Relaxed surfaces of AgGaGe2O6 (C2/c)

Miller indices refer to the conventional cell with roughly a = 10.0 Å, b = 9.0 Å, c = 5.5 Å, beta = 107.2°. A slab's termination, or an adsorbate's site, needn't be the most stable one. Unless it was free, the lattice is the bulk crystal's, which may come from another functional.

A (110) slab (4 Ag, 4 Ga, 8 Ge and 24 O atoms), relaxed in r2SCAN:
40
Lattice="5.5141 0 0 1.5032 6.5373 0 0 0 27.0748" pbc="T T F"
O 0.622 0.618 7.125
O 1.016 3.785 7.414
Ga 1.332 5.604 7.9
Ge 0.832 2.117 8.021
O 5.147 6.226 8.31
Ag 4.025 4.3 8.833
O 4.9 2.19 9.092
O 2.178 2.023 9.171
Ge 3.602 1.018 9.44
O 2.191 5.727 9.553
O 3.533 0.541 11.103
O 5.93 4.093 11.104
Ge 1.883 5.05 11.118
O 3.177 3.866 11.299
Ag 1.34 1.79 11.487
Ge 4.625 3.926 12.294
O 1.882 6.259 12.389
Ga 4.136 0.597 12.913
O 4.857 2.39 13.043
O 4.615 5.363 13.314
O 2.402 1.175 13.761
O 2.16 4.147 14.031
Ga 2.882 5.94 14.161
O 5.135 0.278 14.686
Ge 2.392 2.611 14.781
Ag 5.677 4.747 15.588
O 3.841 2.672 15.776
Ge 5.134 1.487 15.957
O 1.087 2.445 15.971
O 3.484 5.997 15.972
O 4.827 0.811 17.522
Ge 3.415 5.519 17.635
O 4.839 4.514 17.904
O 2.117 4.348 17.983
Ag 2.993 2.237 18.242
O 1.87 0.312 18.764
Ge 6.186 4.42 19.054
Ga 5.686 0.933 19.175
O 6.002 2.752 19.661
O 6.396 5.919 19.95

A (110) slab (4 Ag, 4 Ga, 8 Ge and 24 O atoms), relaxed in r2SCAN:
40
Lattice="5.5141 0 0 1.5032 6.5373 0 0 0 29.1092" pbc="T T F"
O 1.72 6.397 7.465
Ag 0.534 1.866 8.061
Ge 1.763 5.259 8.712
O 5.94 4.032 8.751
O 3.112 4.119 8.763
Ge 4.503 3.95 9.8
O 1.677 6.214 10.244
O 4.588 2.405 10.59
Ga 4.158 0.591 10.943
O 4.535 5.395 10.861
O 2.379 1.143 11.503
O 2.164 4.131 11.847
Ga 2.85 5.931 11.833
Ge 2.399 2.572 12.531
O 5.128 0.274 12.587
Ag 5.585 4.605 13.13
O 3.844 2.601 13.541
O 3.603 6.04 13.618
O 1.109 2.4 13.741
Ge 5.153 1.464 13.887
Ge 3.367 5.471 15.222
O 1.897 4.535 15.368
O 4.918 0.895 15.491
O 4.676 4.334 15.568
Ag 2.936 2.33 15.979
O 1.89 0.123 16.523
Ge 6.122 4.363 16.579
Ga 5.671 1.004 17.276
O 0.842 2.804 17.262
O 6.142 5.792 17.606
O 3.986 1.54 18.249
Ga 4.362 6.344 18.166
O 3.933 4.53 18.519
O 1.33 0.72 18.866
Ge 4.017 2.985 19.309
O 5.409 2.816 20.346
Ge 1.243 1.675 20.397
O 2.581 2.903 20.358
Ag 2.473 5.069 21.048
O 1.287 0.538 21.644

A (11-1) slab (6 Ag, 6 Ga, 12 Ge and 36 O atoms), relaxed in r2SCAN:
60
Lattice="6.7079 0 0 -0.5114 7.6526 0 0 0 27.6957" pbc="T T F"
Ag 1.247 5.243 7.109
O 6.149 6.616 7.343
O 2.099 3.328 7.491
O 2.171 0.355 8.303
Ge 5.235 5.528 8.381
O 3.559 6.012 8.415
O 5.529 3.863 8.528
Ga 0.341 0.316 8.645
O 5.14 0.909 8.827
Ge 1.954 2.993 9.136
Ge 3.146 7.62 9.059
O 0.519 1.958 9.638
Ga 5.235 2.56 9.877
O 6.032 6.346 9.902
O 1.533 4.533 10.047
O 3.341 2.492 10.1
O 2.924 7.289 10.789
Ge 0.168 5.13 10.915
O 5.661 3.949 11.338
Ag 3.443 4.921 11.308
Ag 0.919 0.739 11.671
O 5.349 1.545 11.804
Ge 4.176 0.316 12.246
O 0.759 6.075 12.262
O 0.942 3.086 12.948
O 2.82 1.022 13.12
Ga 5.724 3.012 13.147
O 4.291 6.6 13.092
O 3.808 3.703 13.419
Ge 2.432 2.648 13.698
Ge 0.569 5.774 13.998
O 5.901 4.72 14.277
Ga 3.985 5.41 14.549
O 5.418 1.822 14.603
O 0.181 7.4 14.575
O 2.059 5.336 14.747
O 2.242 2.348 15.433
Ge 6.044 0.454 15.45
O 4.36 6.877 15.892
Ag 2.594 0.031 16.025
Ag 6.265 3.502 16.388
O 4.048 4.474 16.358
Ge 2.833 3.293 16.781
O 0.077 1.134 16.907
O 1.468 3.89 17.649
O -0.341 5.93 17.595
O 3.677 2.076 17.794
Ga 4.474 5.862 17.818
O 2.482 6.465 18.058
Ge 6.563 0.802 18.636
Ge 1.047 5.429 18.56
O 4.569 7.514 18.869
Ga 3.171 0.454 19.051
O 4.18 4.56 19.168
O 6.149 2.41 19.28
Ge 4.474 2.895 19.314
O 1.342 0.415 19.393
O 0.901 5.094 20.204
O 3.56 1.806 20.353
Ag 1.753 3.18 20.587

A (100) slab (6 Ag, 6 Ga, 12 Ge and 36 O atoms), relaxed in r2SCAN with the first 26 atoms held:
60
Lattice="5.5141 0 0 0 8.9597 0 0 0 28.3282" pbc="T T F"
O 2.384 0.667 11.606
O 5.141 8.293 11.606
O 4.743 2.021 12.027
O 0.459 4.499 11.961
O 3.216 4.46 11.961
O 1.985 6.939 12.027
Ge 4.596 3.622 12.651
Ge 1.839 5.338 12.651
Ge 2.422 0.858 13.357
Ge 5.179 8.102 13.357
O 3.801 0.019 14.047
O 2.275 2.459 13.981
O 5.032 6.501 13.981
O 1.044 8.94 14.047
O 4.633 3.813 14.402
O 1.876 5.147 14.402
Ag 0.125 1.799 15.385
Ga 2.882 3.632 15.385
Ga 0.125 5.328 15.385
Ag 2.882 7.161 15.385
O 1.13 3.813 16.367
O 3.888 5.147 16.367
O 1.962 0.019 16.722
O 4.719 8.94 16.722
O 3.489 2.459 16.788
O 0.732 6.501 16.788
O 0.808 0.446 6.899
O 3.565 8.514 6.899
O 4.094 2.296 7.102
O 1.337 6.664 7.102
Ge 4.72 0.709 7.567
Ge 1.963 8.251 7.567
O 1.805 4.063 8.062
O 4.562 4.896 8.062
Ge 3.489 3.499 8.228
Ge 0.732 5.461 8.228
O 5.042 0.528 9.294
O 2.285 8.432 9.294
O 3.322 2.691 9.757
O 0.565 6.268 9.757
Ag 1.128 2.659 10.445
Ag 3.886 6.301 10.445
Ga 3.912 1.101 10.62
Ga 1.155 7.859 10.62
Ge 3.336 0.87 17.384
Ge 0.579 8.09 17.384
Ge 1.207 3.603 18.141
Ge 3.964 5.357 18.141
O 1.096 2.012 18.794
O 3.853 6.947 18.794
O 5.303 4.438 18.873
O 2.546 4.521 18.873
O 3.385 0.824 19.118
O 0.628 8.136 19.118
Ga 1.569 0.518 20.123
Ga 4.326 8.442 20.123
Ag 4.641 2.625 20.297
Ag 1.884 6.335 20.297
O 5.477 0.651 21.061
O 2.72 8.309 21.061

A (22-1) slab (8 Ag, 8 Ga, 16 Ge and 48 O atoms), relaxed in r2SCAN:
80
Lattice="6.7079 0 0 -1.7471 11.4197 0 0 0 28.3325" pbc="T T F"
O 0.157 8.588 7.252
Ag 1.823 7.191 7.657
O 2.305 10.795 7.696
O -1.184 11.124 7.677
Ga 0.526 10.339 7.878
Ge 3.968 10.522 8.313
O 4.199 8.746 8.377
Ge -0.88 8.152 8.635
O 2.913 5.809 8.771
O -0.6 6.701 9.447
O 0.018 9.507 9.658
O 3.771 11 9.993
Ag 2.776 0.802 10.417
O 0.688 1.731 10.411
Ge 2.656 6.161 10.409
O 2.259 7.963 10.567
O 2.847 3.38 10.655
O 5.818 4.142 10.869
Ga 1.002 3.482 11.142
Ge 0.884 8.856 11.105
Ge 6.193 0.724 11.172
O 1.201 5.439 11.222
Ga -0.775 6.071 11.234
Ge 4.36 3.379 11.487
O 4.036 6.115 11.494
Ag 4.142 8.924 11.534
O 4.741 1.638 11.576
O 1.475 10.296 11.91
O -0.347 7.982 11.968
O 4.939 11.104 12.479
O 0.608 2.975 12.899
O 4.075 3.795 13.177
O -0.67 5.977 13.34
O 2.63 1.011 13.498
Ge 1.296 10.715 13.636
Ag 1.588 5.174 13.715
O 1.669 7.821 13.82
Ga -0.267 7.835 14.017
O 4.53 8.571 14.013
Ge 1.33 2.017 14.136
Ge 4.866 4.993 14.196
O -0.081 9.858 14.32
Ga 4.716 10.594 14.315
O 2.78 10.608 14.513
Ag 4.608 1.835 14.617
Ge 3.154 7.715 14.697
O 3.566 5.999 14.834
O 0.158 1.032 14.993
O 2.121 3.215 15.155
O 5.588 4.035 15.433
O -0.489 7.325 15.854
O 2.975 8.133 16.423
O 4.796 10.447 16.364
O 2.161 0.895 16.838
Ge 1.836 3.63 16.846
O 1.455 5.372 16.756
Ag 0.308 9.505 16.798
Ga 0.263 0.939 17.098
O 4.996 1.571 17.111
Ga 5.195 3.528 17.19
Ge 0.003 6.286 17.16
Ge 3.566 9.573 17.227
O 0.378 2.868 17.463
O 3.349 3.63 17.678
O 2.191 10.466 17.765
Ge 3.54 0.849 17.924
O 5.508 5.278 17.921
Ag 3.42 6.207 17.915
O 0.678 7.429 18.339
O 4.431 8.922 18.674
O 0.089 0.309 18.885
O 3.283 1.2 19.561
Ge -1.379 10.277 19.698
Ge 0.481 7.907 20.02
O 0.25 9.683 19.956
Ga 3.924 8.09 20.454
O 2.145 7.634 20.637
O -1.074 7.306 20.656
Ag 2.626 11.238 20.676
O 4.292 9.842 21.08
